Relaxed crystal structures

Sc7Pd2Te2 (Imm2), relaxed in revTPSS:
{"group": "Imm2", "cell": {"a": 3.737, "b": 14.509, "c": 8.975}, "sites": [["Sc", "2a", 0, 0, 0], ["Sc", "4d", 0, 0.1295, 0.4153], ["Sc", "4d", 0, 0.3168, 0.6289], ["Sc", "4d", 0, 0.3557, 0.2643], ["Pd", "4d", 0, 0.2352, 0.9357], ["Te", "2a", 0, 0, 0.6638], ["Te", "2b", 0, 0.5, 0.7644]]}
